Relaxed structures: F-43m BAs(110) on C2/c BiVO4(110)

4 cells of BAs(110) on 2 of BiVO4(110), with [1-10] along [1-10]; the film is strained by +2.4% and −2.3% in the plane and +0.4% along its normal. The learned potential PET-MAD placed the film on the substrate, for up to three pairs of terminations. DFT then relaxed up to 6 Å on each side of the interface, with the rest of the substrate held and the rest of the film rigid, and the same atoms of each slab alone.

The interface (56 As, 56 B, 16 Bi, 64 O and 16 V atoms), relaxed in r2SCAN+rVV10:
208
Lattice="-2.5544 6.323 0 -7.6664 -6.323 0 0 0 56" pbc="T T F"
O -4.667 -2.325 7.095
O -2.111 3.998 7.095
Bi -6.342 -4.201 7.329
Bi -3.786 2.122 7.329
O -8.31 -0.037 7.508
O -3.2 -0.037 7.508
O -5.653 1.022 7.971
O -0.542 1.022 7.971
V -8.828 -1.511 8.171
V -3.718 -1.511 8.171
O -7.395 -2.547 8.466
O -4.839 3.776 8.466
O -5.26 -4.105 9.18
O -2.704 2.218 9.18
V -6.404 1.169 9.471
V -1.294 1.169 9.471
O -9.644 -1.286 9.71
O -4.534 -1.286 9.71
O -7.072 -0.229 10.238
O -1.962 -0.229 10.238
O -7.771 -4.564 10.505
O -5.215 1.76 10.505
Bi -6.339 -2.432 10.566
Bi -3.783 3.891 10.566
Bi -8.916 0.146 11.816
Bi -3.806 0.146 11.816
O -5.08 -4.097 11.931
O -2.524 2.226 11.931
O -8.228 -2.155 12.159
O -3.117 -2.155 12.159
O -5.672 -1.178 12.591
O -3.116 5.145 12.591
V -6.385 2.811 12.948
V -1.274 2.811 12.948
O -7.664 -4.643 13.239
O -5.108 1.68 13.239
O -7.663 0.281 13.836
O -2.552 0.281 13.836
V -6.386 -0.85 14.127
V -1.275 -0.85 14.127
O -4.543 -3.183 14.483
O -1.988 3.14 14.483
O -7.099 -2.207 14.915
O -4.543 4.116 14.915
O -5.109 -0.305 15.159
O -2.553 6.018 15.159
Bi -6.386 -4.543 15.29
Bi -3.83 1.78 15.29
Bi -8.941 -1.89 16.464
Bi -3.831 -1.89 16.464
O -7.663 0.195 16.596
O -2.553 0.195 16.596
O -8.229 -4.226 16.839
O -5.673 2.097 16.839
O -5.674 -3.249 17.271
O -3.118 3.074 17.271
V -6.386 0.74 17.628
V -1.276 0.74 17.628
O -5.109 -0.391 17.919
O -2.553 5.932 17.919
O -7.664 -1.79 18.515
O -2.554 -1.79 18.515
V -6.387 -2.921 18.806
V -3.831 3.402 18.806
O -7.099 1.069 19.163
O -1.989 1.069 19.163
O -7.085 -4.269 19.568
O -4.514 2.056 19.631
O -5.092 -2.401 19.849
O -2.566 3.983 19.801
Bi -3.87 -0.375 19.975
Bi -9.005 -0.306 19.97
Bi -6.41 2.242 21.099
Bi -1.331 2.328 21.16
O -7.742 -1.809 21.308
O -2.714 -1.886 21.38
O -0.536 -0.019 21.44
O -5.711 -0.026 21.489
O -2.871 0.892 22.15
O -8.241 1.24 22.054
V -3.876 4.975 22.253
V -6.501 -1.306 22.377
O -2.669 3.771 22.427
O -5.41 -2.614 22.701
O -7.915 -3.655 23.229
O -4.932 2.177 23.283
V -6.461 -4.508 23.516
V -3.702 1.072 23.649
O -1.781 -1.176 23.885
O -7.287 -0.934 23.863
O -4.504 -0.353 23.98
O -9.639 0.408 24.073
Bi -3.692 -2.432 24.432
Bi -9.182 -1.815 24.493
O -5.613 -3.856 25.142
O -2.632 1.401 25.141
B -6.067 -4.054 26.476
B -2.994 1.059 26.465
As -7.762 -2.779 26.719
As -9.117 0.246 26.75
As -4.797 2.129 26.67
As -3.327 -1.03 26.779
B -7.497 -0.861 27.18
B -4.374 4.01 27.176
As -4.972 -3.503 28.332
As -1.776 1.297 28.306
B -7.694 -6.209 28.465
B -8.925 -3.055 28.451
B -4.463 -1.502 28.451
As -6.14 -0.283 28.476
B -5.777 1.733 28.468
As -2.977 4.45 28.497
B -6.065 -3.835 30.089
As -7.805 -2.675 30.128
As -3.336 -1.101 30.126
B -7.355 -0.677 30.144
As -9.102 0.507 30.126
B -2.869 0.903 30.071
As -4.62 2.07 30.127
B -4.158 4.049 30.161
B -7.66 -6.209 31.812
As -4.938 -3.46 31.811
B -8.937 -3.048 31.812
B -4.465 -1.467 31.812
As -6.215 -0.298 31.811
As -1.744 1.283 31.811
B -5.743 1.695 31.812
As -3.021 4.444 31.811
B -6.063 -3.838 33.508
As -7.813 -2.669 33.508
As -3.341 -1.089 33.508
B -7.34 -0.676 33.508
As -9.09 0.492 33.508
B -2.868 0.904 33.508
As -4.618 2.073 33.508
B -4.145 4.066 33.508
B -7.66 -6.209 35.204
As -4.938 -3.46 35.204
B -8.937 -3.048 35.204
B -4.465 -1.467 35.204
As -6.215 -0.298 35.204
As -1.744 1.283 35.204
B -5.743 1.695 35.204
As -3.021 4.444 35.204
B -6.063 -3.838 36.9
As -7.813 -2.669 36.9
As -3.341 -1.089 36.9
B -7.34 -0.676 36.9
As -9.09 0.492 36.9
B -2.868 0.904 36.9
As -4.618 2.073 36.9
B -4.145 4.066 36.9
B -7.66 -6.209 38.597
As -4.938 -3.46 38.596
B -8.937 -3.048 38.597
B -4.465 -1.467 38.597
As -6.215 -0.298 38.596
As -1.744 1.283 38.596
B -5.743 1.695 38.597
As -3.021 4.444 38.596
B -6.063 -3.838 40.293
As -7.813 -2.669 40.292
As -3.341 -1.089 40.292
B -7.34 -0.676 40.293
As -9.09 0.492 40.292
B -2.868 0.904 40.293
As -4.618 2.073 40.292
B -4.145 4.066 40.293
B -7.66 -6.209 41.989
As -4.938 -3.46 41.988
B -8.937 -3.048 41.989
B -4.465 -1.467 41.989
As -6.215 -0.298 41.988
As -1.744 1.283 41.988
B -5.743 1.695 41.989
As -3.021 4.444 41.988
B -6.063 -3.838 43.685
As -7.813 -2.669 43.684
As -3.341 -1.089 43.684
B -7.34 -0.676 43.685
As -9.09 0.492 43.684
B -2.868 0.904 43.685
As -4.618 2.073 43.684
B -4.145 4.066 43.685
B -7.665 -6.211 45.363
As -4.944 -3.462 45.38
B -8.943 -3.049 45.363
B -4.471 -1.469 45.363
As -6.221 -0.3 45.38
As -1.75 1.281 45.38
B -5.748 1.693 45.363
As -3.027 4.442 45.38
B -6.066 -3.839 47.089
As -7.791 -2.669 47.072
As -3.319 -1.088 47.072
B -7.344 -0.678 47.089
As -9.068 0.493 47.072
B -2.872 0.903 47.089
As -4.596 2.074 47.072
B -4.149 4.065 47.089
B -4.715 -1.592 48.399
B -0.243 -0.011 48.399
B -5.992 1.57 48.399
B -1.52 3.15 48.399
As -5.001 -3.527 48.924
As -6.278 -0.366 48.924
As -1.807 1.215 48.924
As -3.084 4.377 48.924

The strained slab of F-43m BAs(110) alone (56 As and 56 B atoms), relaxed in r2SCAN+rVV10:
112
Lattice="-2.5544 6.323 0 -7.6664 -6.323 0 0 0 35.84" pbc="T T F"
As -7.9 -2.767 6.728
As -3.428 -1.186 6.728
As -9.178 0.395 6.728
As -4.706 1.976 6.728
B -6.334 -3.996 7.271
B -7.611 -0.834 7.271
B -3.139 0.747 7.271
B -4.416 3.908 7.271
B -7.675 -6.227 8.584
As -4.931 -3.479 8.598
B -8.952 -3.065 8.584
B -4.481 -1.484 8.584
As -6.209 -0.318 8.598
As -1.737 1.263 8.598
B -5.758 1.677 8.585
As -3.014 4.425 8.598
B -6.083 -3.858 10.305
As -7.829 -2.688 10.282
As -3.357 -1.107 10.282
B -7.36 -0.697 10.305
As -9.106 0.474 10.282
B -2.888 0.884 10.305
As -4.634 2.054 10.282
B -4.166 4.045 10.305
B -7.672 -6.226 11.984
As -4.95 -3.476 11.983
B -8.949 -3.064 11.984
B -4.477 -1.483 11.984
As -6.227 -0.315 11.983
As -1.755 1.266 11.983
B -5.755 1.678 11.984
As -3.033 4.428 11.983
B -6.075 -3.854 13.68
As -7.824 -2.686 13.679
As -3.353 -1.105 13.679
B -7.352 -0.693 13.68
As -9.102 0.476 13.679
B -2.88 0.888 13.68
As -4.63 2.057 13.679
B -4.157 4.049 13.68
B -7.672 -6.226 15.376
As -4.95 -3.476 15.376
B -8.949 -3.064 15.376
B -4.477 -1.483 15.376
As -6.227 -0.315 15.376
As -1.755 1.266 15.376
B -5.755 1.678 15.376
As -3.033 4.428 15.376
B -6.075 -3.854 17.073
As -7.824 -2.686 17.072
As -3.353 -1.105 17.072
B -7.352 -0.693 17.073
As -9.102 0.476 17.072
B -2.88 0.888 17.073
As -4.63 2.057 17.072
B -4.157 4.049 17.073
B -7.672 -6.226 18.769
As -4.95 -3.476 18.768
B -8.949 -3.064 18.769
B -4.477 -1.483 18.769
As -6.227 -0.315 18.768
As -1.755 1.266 18.768
B -5.755 1.678 18.769
As -3.033 4.428 18.768
B -6.075 -3.854 20.465
As -7.824 -2.686 20.464
As -3.353 -1.105 20.464
B -7.352 -0.693 20.465
As -9.102 0.476 20.464
B -2.88 0.888 20.465
As -4.63 2.057 20.464
B -4.157 4.049 20.465
B -7.672 -6.226 22.161
As -4.95 -3.476 22.16
B -8.949 -3.064 22.161
B -4.477 -1.483 22.161
As -6.227 -0.315 22.16
As -1.755 1.266 22.16
B -5.755 1.678 22.161
As -3.033 4.428 22.16
B -6.075 -3.854 23.857
As -7.824 -2.686 23.856
As -3.353 -1.105 23.856
B -7.352 -0.693 23.857
As -9.102 0.476 23.856
B -2.88 0.888 23.857
As -4.63 2.057 23.856
B -4.157 4.049 23.857
B -7.677 -6.227 25.535
B -8.954 -3.066 25.535
B -4.483 -1.485 25.535
B -5.76 1.677 25.535
As -4.956 -3.478 25.552
As -6.233 -0.317 25.552
As -1.762 1.264 25.552
As -3.039 4.426 25.552
As -7.803 -2.685 27.244
As -3.331 -1.104 27.244
As -9.08 0.476 27.244
As -4.608 2.057 27.244
B -6.078 -3.856 27.261
B -7.355 -0.694 27.261
B -2.884 0.887 27.261
B -4.161 4.048 27.261
B -4.727 -1.608 28.571
B -0.255 -0.028 28.571
B -6.004 1.553 28.571
B -1.532 3.134 28.571
As -5.013 -3.544 29.096
As -6.29 -0.382 29.096
As -1.818 1.199 29.096
As -3.096 4.36 29.096
